Relaxed structures: I4/mmm CsAuCl3(112) on Cmcm CaPtO3(110)

1 cell of CsAuCl3(112) on 2 of CaPtO3(110), with [11-1] along [001]; the film is strained by −0.2% and −1.6% in the plane and +1.1% along its normal. The learned potential PET-MAD placed the film on the substrate, for up to three pairs of terminations. DFT then relaxed up to 6 Å on each side of the interface, with the rest of the substrate held and the rest of the film rigid, and the same atoms of each slab alone.

The interface (12 Au, 32 Ca, 36 Cl, 12 Cs, 96 O and 32 Pt atoms), relaxed in r2SCAN+rVV10:
220
Lattice="0 7.3569 0 -10.3379 0 0 0 0 60.48" pbc="T T F"
O -7.044 3.848 7.107
O -1.875 3.848 7.107
O -7.042 7.208 7.106
O -1.873 7.208 7.106
Ca -5.908 1.849 7.529
Ca -0.739 1.849 7.529
O -9.153 5.524 7.823
O -3.984 5.524 7.823
Pt -8.517 3.723 8.284
Pt -3.348 3.723 8.284
Pt -8.515 7.325 8.283
Pt -3.346 7.325 8.283
O -7.856 1.846 8.58
O -2.688 1.846 8.58
Ca -6.093 5.526 8.552
Ca -0.924 5.526 8.552
O -5.223 0.323 9.325
O -0.054 0.323 9.325
O -5.221 3.361 9.324
O -0.052 3.361 9.324
O -8.089 3.976 10.206
O -2.92 3.976 10.206
O -8.092 7.058 10.204
O -2.923 7.058 10.204
Ca -6.867 1.84 10.567
Ca -1.698 1.84 10.567
O -5.356 5.518 10.878
O -0.187 5.518 10.878
Pt -9.776 3.679 11.241
Pt -4.607 3.679 11.241
Pt -9.777 7.355 11.24
Pt -4.607 7.355 11.24
O -9.006 1.838 11.516
O -3.837 1.838 11.516
Ca -7.371 5.518 11.937
Ca -2.202 5.518 11.937
O -6.296 0.347 12.356
O -1.127 0.347 12.356
O -6.296 3.331 12.356
O -1.127 3.331 12.356
O -9.044 4.026 13.128
O -3.875 4.026 13.128
O -9.044 7.009 13.128
O -3.875 7.009 13.128
Ca -7.898 1.839 13.494
Ca -2.729 1.839 13.494
O -6.342 5.518 13.99
O -1.173 5.518 13.99
Pt -5.563 0 14.239
Pt -0.394 0 14.239
Pt -5.563 3.679 14.239
Pt -0.394 3.679 14.239
O -9.953 1.839 14.487
O -4.784 1.839 14.487
Ca -8.398 5.518 14.984
Ca -3.228 5.518 14.984
O -7.251 0.347 15.349
O -2.082 0.347 15.349
O -7.251 3.331 15.349
O -2.082 3.331 15.349
O -9.999 4.026 16.122
O -4.83 4.026 16.122
O -9.999 7.009 16.122
O -4.83 7.009 16.122
Ca -8.853 1.839 16.488
Ca -3.684 1.839 16.488
O -7.297 5.518 16.984
O -2.128 5.518 16.984
Pt -6.518 0 17.232
Pt -1.349 0 17.232
Pt -6.518 3.679 17.232
Pt -1.349 3.679 17.232
O -5.739 1.839 17.481
O -0.57 1.839 17.481
Ca -9.352 5.518 17.977
Ca -4.184 5.518 17.977
O -8.206 0.347 18.343
O -3.037 0.347 18.343
O -8.206 3.331 18.343
O -3.037 3.331 18.343
O -5.785 4.026 19.115
O -0.616 4.026 19.115
O -5.785 7.009 19.115
O -0.616 7.009 19.115
Ca -9.808 1.839 19.481
Ca -4.639 1.839 19.481
O -8.252 5.518 19.977
O -3.083 5.518 19.977
Pt -7.473 0 20.226
Pt -2.304 0 20.226
Pt -7.473 3.679 20.226
Pt -2.304 3.679 20.226
O -6.694 1.839 20.474
O -1.525 1.839 20.474
Ca -10.307 5.518 20.97
Ca -5.138 5.518 20.97
O -9.161 0.347 21.336
O -3.992 0.347 21.336
O -9.161 3.331 21.336
O -3.992 3.331 21.336
O -6.74 4.026 22.109
O -1.571 4.026 22.109
O -6.74 7.009 22.109
O -1.571 7.009 22.109
Ca -5.594 1.839 22.474
Ca -0.425 1.839 22.474
O -9.207 5.518 22.971
O -4.038 5.518 22.971
Pt -8.428 0 23.219
Pt -3.259 0 23.219
Pt -8.428 3.679 23.219
Pt -3.259 3.679 23.219
O -7.649 1.839 23.468
O -2.48 1.839 23.468
Ca -6.093 5.518 23.964
Ca -0.925 5.518 23.964
O -10.116 0.347 24.33
O -4.947 0.347 24.33
O -10.116 3.331 24.33
O -4.947 3.331 24.33
O -7.685 4.019 25.089
O -2.536 4.018 25.107
O -7.704 7.016 25.107
O -2.52 7.015 25.091
Ca -6.581 1.847 25.491
Ca -1.413 1.829 25.491
O -10.163 5.532 25.948
O -4.993 5.5 25.949
Pt -9.382 0.01 26.223
Pt -9.37 3.694 26.189
Pt -4.212 3.665 26.225
Pt -4.204 7.338 26.194
O -8.61 1.85 26.512
O -3.442 1.825 26.515
Ca -7.092 5.489 26.938
Ca -1.926 5.542 26.94
O -5.857 0.277 27.271
O -0.717 0.368 27.335
O -5.884 3.306 27.341
O -0.687 3.397 27.258
O -8.675 4.03 28.052
O -3.47 4.015 28.102
O -8.642 7.013 28.098
O -3.504 6.998 28.054
Ca -7.681 1.835 28.671
Ca -2.52 1.83 28.675
O -5.947 5.498 28.873
O -0.784 5.525 28.875
Pt -5.265 0.012 29.147
Pt -0.101 3.652 29.135
Pt -0.07 0.017 29.195
Pt -5.234 3.651 29.2
O -4.58 1.794 29.591
O -9.747 1.876 29.577
Ca -7.862 5.441 30.003
Ca -2.68 5.575 30.029
O -1.795 0.285 30.132
O -6.96 3.38 30.131
O -6.76 0.183 30.28
O -1.579 3.471 30.284
Cl -4.465 3.881 31.434
Cl -9.624 7.149 31.407
Cs -1.907 1.77 32.727
Cs -7.152 1.868 32.704
Au -4.718 5.771 32.73
Au -9.859 5.301 32.964
Cl -7.469 5.321 32.972
Cl -1.888 5.466 32.98
Cl -4.685 0.086 34.277
Cl -9.869 3.65 34.652
Cl -4.604 3.63 35.011
Cl -9.765 0.175 35.079
Au -9.778 1.882 36.662
Cl -6.977 1.945 36.664
Cl -2.253 1.922 36.669
Au -4.614 1.959 36.664
Cs -7.186 5.616 36.661
Cs -2.053 5.611 36.663
Cl -9.774 3.596 38.237
Cl -4.625 0.32 38.342
Cl -9.792 0.01 38.691
Cl -4.634 4.099 38.795
Cs -7.209 2.081 40.405
Cs -2.031 2.078 40.402
Cl -1.808 5.743 40.4
Au -9.793 5.755 40.404
Cl -7.439 5.767 40.412
Au -4.617 5.76 40.404
Cl -4.605 0.063 42.013
Cl -9.794 4.144 42.117
Cl -4.623 3.834 42.467
Cl -9.803 0.566 42.571
Au -9.786 2.227 44.18
Cl -6.977 2.21 44.176
Au -4.624 2.221 44.18
Cl -2.27 2.234 44.188
Cs -7.2 5.901 44.177
Cs -2.04 5.904 44.18
Cl -9.774 3.887 45.788
Cl -4.625 0.61 45.893
Cl -9.792 0.301 46.243
Cl -4.634 4.39 46.347
Cs -7.209 2.371 47.956
Cs -2.031 2.368 47.953
Au -9.793 6.045 47.956
Cl -1.808 6.033 47.952
Cl -7.439 6.058 47.964
Au -4.617 6.05 47.956
Cl -4.608 0.347 49.56
Cl -9.789 4.418 49.635
Cl -4.621 4.077 50.228
Cl -9.797 0.822 50.377
Cs -7.22 6.119 51.615
Cs -2.021 6.114 51.617
Cl -6.99 2.432 51.837
Au -4.622 2.381 51.848
Cl -2.255 2.433 51.843
Au -9.793 2.578 51.888
Cl -4.621 0.577 53.338
Cl -9.789 4.342 53.364

The strained slab of I4/mmm CsAuCl3(112) alone (12 Au, 36 Cl and 12 Cs atoms), relaxed in r2SCAN+rVV10:
60
Lattice="0 7.3569 0 -10.3379 0 0 0 0 35.84" pbc="T T F"
Cl -9.777 0.054 6.865
Cl -4.607 3.666 6.883
Au -4.607 5.442 8.339
Au -9.777 5.643 8.359
Cl -7.387 5.583 8.376
Cl -1.828 5.582 8.376
Cs -7.175 1.893 8.56
Cs -2.039 1.893 8.563
Cl -9.776 3.938 9.949
Cl -4.607 7.186 9.865
Cl -9.778 0.319 10.642
Cl -4.604 3.567 10.603
Au -9.773 1.976 12.24
Cs -7.189 5.639 12.207
Cs -2.026 5.635 12.208
Cl -6.98 1.942 12.264
Au -4.607 1.937 12.27
Cl -2.232 1.942 12.272
Cl -9.763 3.609 13.866
Cl -4.613 0.333 13.97
Cl -9.781 0.023 14.32
Cl -4.622 4.112 14.424
Cs -7.198 2.094 16.033
Cs -2.02 2.091 16.03
Au -9.781 5.768 16.033
Cl -7.427 5.78 16.041
Au -4.606 5.773 16.033
Cl -1.796 5.756 16.029
Cl -4.594 0.076 17.641
Cl -9.782 4.157 17.746
Cl -4.612 3.847 18.095
Cl -9.791 0.579 18.199
Au -9.775 2.24 19.809
Cl -6.965 2.223 19.804
Au -4.612 2.235 19.808
Cl -2.258 2.247 19.816
Cs -7.189 5.914 19.806
Cs -2.029 5.917 19.809
Cl -9.763 3.9 21.417
Cl -4.613 0.623 21.521
Cl -9.781 0.314 21.871
Cl -4.622 4.403 21.975
Cs -7.198 2.384 23.584
Cs -2.02 2.381 23.581
Cl -1.796 6.046 23.58
Au -9.781 6.058 23.584
Cl -7.427 6.071 23.592
Au -4.606 6.064 23.584
Cl -4.597 0.36 25.189
Cl -9.778 4.431 25.264
Cl -4.61 4.09 25.856
Cl -9.786 0.836 26.006
Cs -7.209 6.132 27.243
Cs -2.01 6.127 27.245
Cl -6.979 2.446 27.465
Au -4.61 2.394 27.476
Cl -2.244 2.446 27.472
Au -9.782 2.591 27.516
Cl -4.61 0.59 28.967
Cl -9.778 4.355 28.992

The interface (12 Au, 32 Ca, 36 Cl, 12 Cs, 96 O and 32 Pt atoms), relaxed in r2SCAN+rVV10:
220
Lattice="0 7.3569 0 -10.3379 0 0 0 0 60.48" pbc="T T F"
O -9.605 0.928 6.824
O -4.436 0.928 6.824
O -7.191 4.321 7.381
O -2.022 4.321 7.381
Ca -6.016 2.398 7.494
Ca -0.847 2.398 7.494
O -9.485 5.71 8.079
O -4.316 5.71 8.079
Pt -8.913 0.264 8.444
Pt -3.744 0.264 8.444
Pt -8.693 3.95 8.509
Pt -3.524 3.95 8.509
O -7.96 2.01 8.618
O -2.792 2.01 8.618
Ca -6.332 5.598 9.099
Ca -1.163 5.598 9.099
O -5.32 0.347 9.65
O -0.151 0.347 9.65
O -5.327 3.416 9.572
O -0.158 3.416 9.572
O -8.075 7.033 10.344
O -2.906 7.033 10.344
O -8.115 3.99 10.413
O -2.946 3.99 10.413
Ca -6.946 1.832 10.682
Ca -1.777 1.832 10.682
O -5.365 5.515 11.21
O -0.196 5.515 11.21
Pt -9.793 3.674 11.482
Pt -4.623 3.674 11.482
Pt -9.754 7.351 11.491
Pt -4.585 7.351 11.491
O -8.997 1.837 11.718
O -3.828 1.837 11.718
Ca -7.418 5.553 12.191
Ca -2.249 5.553 12.191
O -6.296 0.347 12.584
O -1.127 0.347 12.584
O -6.296 3.331 12.584
O -1.127 3.331 12.584
O -9.044 4.026 13.357
O -3.875 4.026 13.357
O -9.044 7.009 13.357
O -3.875 7.009 13.357
Ca -7.898 1.839 13.722
Ca -2.729 1.839 13.722
O -6.342 5.518 14.219
O -1.173 5.518 14.219
Pt -5.563 0 14.467
Pt -0.394 0 14.467
Pt -5.563 3.679 14.467
Pt -0.394 3.679 14.467
O -9.953 1.839 14.716
O -4.784 1.839 14.716
Ca -8.398 5.518 15.212
Ca -3.228 5.518 15.212
O -7.251 0.347 15.578
O -2.082 0.347 15.578
O -7.251 3.331 15.578
O -2.082 3.331 15.578
O -9.999 4.026 16.35
O -4.83 4.026 16.35
O -9.999 7.009 16.35
O -4.83 7.009 16.35
Ca -8.853 1.839 16.716
Ca -3.684 1.839 16.716
O -7.297 5.518 17.212
O -2.128 5.518 17.212
Pt -6.518 0 17.46
Pt -1.349 0 17.46
Pt -6.518 3.679 17.46
Pt -1.349 3.679 17.46
O -5.739 1.839 17.709
O -0.57 1.839 17.709
Ca -9.352 5.518 18.205
Ca -4.184 5.518 18.205
O -8.206 0.347 18.571
O -3.037 0.347 18.571
O -8.206 3.331 18.571
O -3.037 3.331 18.571
O -5.785 4.026 19.344
O -0.616 4.026 19.344
O -5.785 7.009 19.344
O -0.616 7.009 19.344
Ca -9.808 1.839 19.709
Ca -4.639 1.839 19.709
O -8.252 5.518 20.205
O -3.083 5.518 20.205
Pt -7.473 0 20.454
Pt -2.304 0 20.454
Pt -7.473 3.679 20.454
Pt -2.304 3.679 20.454
O -6.694 1.839 20.703
O -1.525 1.839 20.703
Ca -10.307 5.518 21.199
Ca -5.138 5.518 21.199
O -9.161 0.347 21.564
O -3.992 0.347 21.564
O -9.161 3.331 21.564
O -3.992 3.331 21.564
O -6.74 4.026 22.337
O -1.571 4.026 22.337
O -6.74 7.009 22.337
O -1.571 7.009 22.337
Ca -5.594 1.839 22.703
Ca -0.425 1.839 22.703
O -9.207 5.518 23.199
O -4.038 5.518 23.199
Pt -8.428 0 23.447
Pt -3.259 0 23.447
Pt -8.428 3.679 23.447
Pt -3.259 3.679 23.447
O -7.649 1.839 23.696
O -2.48 1.839 23.696
Ca -6.093 5.518 24.192
Ca -0.925 5.518 24.192
O -10.116 0.347 24.558
O -4.947 0.347 24.558
O -10.116 3.331 24.558
O -4.947 3.331 24.558
O -7.686 4.021 25.322
O -2.527 4.029 25.333
O -7.713 7 25.323
O -2.519 7.013 25.317
Ca -6.556 1.825 25.7
Ca -1.389 1.813 25.706
O -10.167 5.519 26.192
O -4.994 5.522 26.193
Pt -4.216 0.01 26.411
Pt -9.367 3.685 26.415
Pt -4.204 3.685 26.447
Pt -9.392 7.351 26.44
O -8.615 1.837 26.664
O -3.432 1.848 26.696
Ca -7.041 5.521 27.208
Ca -1.871 5.538 27.235
O -5.891 0.338 27.512
O -0.683 3.381 27.505
O -0.723 0.368 27.601
O -5.871 3.324 27.552
O -3.493 7.045 28.237
O -8.625 3.967 28.272
O -3.47 4.026 28.345
O -8.63 6.952 28.301
Ca -7.586 1.742 28.684
Ca -2.433 1.867 28.779
O -5.95 5.426 29.242
O -0.771 5.426 29.225
Pt -5.223 3.529 29.435
Pt -0.034 3.525 29.388
Pt -5.088 7.221 29.425
Pt -10.247 7.256 29.469
O -4.439 1.712 29.725
O -9.564 1.768 29.803
O -6.914 3.033 30.336
Ca -7.896 5.049 30.251
Ca -2.735 5.193 30.432
O -1.564 3.248 30.485
Cl -1.685 0.27 30.883
O -9.241 6.7 31.1
O -4.514 6.763 31.135
Cl -4.576 3.56 31.746
Au -9.893 5.449 32.563
Cs -7.688 1.639 32.843
Cl -7.163 5.44 33.054
Au -4.83 5.555 33.206
Cl -2.462 5.541 33.383
Cs -2.321 1.909 33.556
Cl -10.044 3.969 34.357
Cl -5.011 7.207 34.889
Cl -10.128 0.111 35.212
Cl -5.001 3.429 35.348
Au -10.13 1.744 36.895
Au -4.993 1.729 36.912
Cl -7.77 1.762 36.873
Cs -7.59 5.408 36.85
Cl -2.166 1.732 37.001
Cs -2.368 5.413 36.96
Cl -4.976 0.054 38.51
Cl -10.125 3.331 38.614
Cl -4.958 3.64 38.964
Cl -10.116 6.908 39.068
Cs -7.541 1.57 40.677
Cs -2.381 1.573 40.674
Au -10.133 5.248 40.677
Cl -7.311 5.24 40.685
Au -4.957 5.253 40.677
Cl -2.604 5.265 40.673
Cl -10.145 3.588 42.285
Cl -4.956 6.864 42.39
Cl -10.127 7.174 42.739
Cl -4.947 3.085 42.843
Cl -7.773 1.441 44.448
Cs -7.55 5.106 44.45
Au -10.126 1.429 44.452
Au -4.964 1.424 44.453
Cl -2.142 1.417 44.46
Cs -2.372 5.103 44.453
Cl -4.976 7.121 46.061
Cl -10.125 3.041 46.165
Cl -4.958 3.35 46.515
Cl -10.116 6.618 46.619
Cs -7.541 1.28 48.228
Cs -2.381 1.283 48.225
Au -10.133 4.957 48.228
Cl -7.311 4.95 48.236
Au -4.957 4.963 48.228
Cl -2.604 4.974 48.224
Cl -10.142 3.304 49.833
Cl -4.961 6.59 49.907
Cl -10.129 6.93 50.5
Cl -4.953 2.828 50.65
Cs -7.53 4.889 51.887
Cs -2.391 4.894 51.889
Cl -7.76 1.218 52.109
Cl -2.157 1.218 52.116
Au -10.128 1.27 52.12
Au -4.957 1.073 52.16
Cl -10.129 3.074 53.611
Cl -4.961 6.666 53.636
